Relaxed structures: Co4ZnSi3

One point defect at a time was put into Co4ZnSi3: Si vacancy; Zn-on-Co antisite (next to 6 Co, 5 Si and 2 Zn). The perfect cell has 32 atoms. Its lattice was held, and the atoms relaxed.

A neutral Si vacancy in Co4ZnSi3 (R3), 32-atom cell, spin-polarized, relaxed in PBEsol:
31
Lattice="-6.2085 3.5845 -2.609 -6.2085 -3.5845 2.609 0 7.169 2.609" pbc="T T T"
Si -5.691 2.167 -0.773
Si -5.255 4.8 -0.79
Co -9.312 5.39 0.041
Co -3.12 5.369 -0.005
Zn -9.273 1.85 0.207
Zn -6.196 7.178 0.215
Zn -3.081 1.737 0.263
Co -3.842 -0.457 0.978
Co -10.008 -0.416 1.03
Co -0.845 2.306 1.015
Co -10.877 3.51 0.995
Co -4.656 3.493 1.018
Co -6.907 4.958 0.955
Co -3.931 7.667 0.999
Co -7.774 8.862 1.007
Co -7.044 2.26 1.057
Si -5.629 -1.494 1.845
Si -7.799 0.236 1.843
Si -5.185 1.241 1.811
Si -8.711 3.872 1.782
Si -2.511 3.878 1.849
Si -10.88 5.613 1.841
Si -4.693 5.616 1.8
Si -8.307 6.624 1.827
Si -2.109 6.653 1.906
Co -12.402 7.148 2.593
Co -6.211 7.187 2.59
Zn -6.212 3.602 2.824
Co -6.923 1.393 3.63
Co -3.945 4.088 3.638
Co -7.763 5.305 3.632

A neutral Si vacancy in Co4ZnSi3 (R3), 32-atom cell, spin-polarized, relaxed in r2SCAN (doubtful):
31
Lattice="-6.2285 3.596 -2.6132 -6.2285 -3.596 2.6132 0 7.1921 2.6132" pbc="T T T"
Si -5.7 2.158 -0.79
Si -5.248 4.819 -0.787
Co -9.269 5.37 -0.009
Co -3.128 5.389 -0.008
Zn -9.322 1.824 0.24
Zn -3.118 1.778 0.232
Zn -6.238 7.193 0.218
Co -10.053 -0.42 1.027
Co -3.793 -0.432 1.026
Co -10.912 3.528 0.999
Co -4.672 3.508 1.015
Co -6.97 4.942 0.951
Co -3.964 7.679 1.018
Co -7.827 8.922 1.004
Co -0.881 2.224 1.059
Co -7.076 2.304 1.06
Si -5.627 -1.489 1.818
Si -7.816 0.234 1.846
Si -5.239 1.257 1.826
Si -8.771 3.889 1.821
Si -2.524 3.921 1.846
Si -10.925 5.631 1.831
Si -4.694 5.62 1.833
Si -8.336 6.659 1.84
Si -2.086 6.706 1.861
Co -6.222 7.195 2.597
Zn -6.215 3.611 2.837
Co -6.939 1.382 3.62
Co -3.949 4.089 3.644
Co -7.785 5.332 3.641
Co -6.197 3.608 5.193

A neutral Zn-on-Co antisite (next to 6 Co, 5 Si and 2 Zn) in Co4ZnSi3 (R3), 32-atom cell, spin-polarized, relaxed in PBEsol:
32
Lattice="-6.2085 3.5845 -2.609 -6.2085 -3.5845 2.609 0 7.169 2.609" pbc="T T T"
Si -7.863 3.767 -0.86
Si -5.128 4.847 -0.883
Si -5.642 2.101 -0.75
Co -9.281 5.349 0.042
Zn -9.323 1.799 0.207
Zn -3.103 1.824 0.247
Zn -6.167 7.221 0.203
Co -10.025 -0.428 1.019
Co -3.837 -0.378 1.037
Co -7.093 2.305 1.019
Co -10.883 3.52 0.978
Co -4.678 3.561 0.987
Zn -6.833 4.991 1.005
Co -3.946 7.666 1.049
Co -7.769 8.85 1
Co -0.822 2.247 1.066
Si -5.66 -1.486 1.819
Si -7.768 0.213 1.838
Si -5.223 1.292 1.813
Si -2.513 3.854 1.841
Si -10.891 5.608 1.841
Si -2.097 6.622 1.819
Si -8.785 3.868 1.857
Si -4.548 5.629 1.876
Si -8.387 6.693 1.913
Co -9.291 1.772 2.606
Co -6.206 7.137 2.583
Co -0.006 7.158 2.604
Zn -6.206 3.555 2.846
Co -6.928 1.363 3.609
Co -3.967 4.075 3.615
Co -7.8 5.277 3.61

A neutral Zn-on-Co antisite (next to 6 Co, 5 Si and 2 Zn) in Co4ZnSi3 (R3), 32-atom cell, spin-polarized, relaxed in r2SCAN (doubtful):
32
Lattice="-6.2285 3.596 -2.6132 -6.2285 -3.596 2.6132 0 7.1921 2.6132" pbc="T T T"
Si -7.894 3.785 -0.857
Si -5.149 4.86 -0.879
Si -5.659 2.111 -0.738
Co -9.33 5.371 0.035
Zn -9.349 1.804 0.212
Zn -3.114 1.826 0.249
Zn -6.199 7.243 0.201
Co -10.068 -0.428 1.03
Co -3.853 -0.386 1.041
Co -7.116 2.302 1.024
Co -10.909 3.529 1
Co -4.673 3.581 1
Zn -6.846 5.008 0.999
Co -3.962 7.687 1.041
Co -7.799 8.885 1.005
Co -0.815 2.244 1.053
Si -5.683 -1.481 1.819
Si -7.793 0.21 1.837
Si -5.246 1.292 1.818
Si -2.517 3.859 1.838
Si -10.922 5.622 1.844
Si -2.108 6.655 1.818
Si -8.795 3.891 1.858
Si -4.568 5.652 1.879
Si -8.411 6.695 1.92
Co -9.324 1.789 2.597
Co -6.224 7.172 2.577
Zn -6.228 3.566 2.842
Co -6.959 1.37 3.621
Co -3.974 4.083 3.632
Co -7.822 5.291 3.627
Co -6.232 3.581 5.204
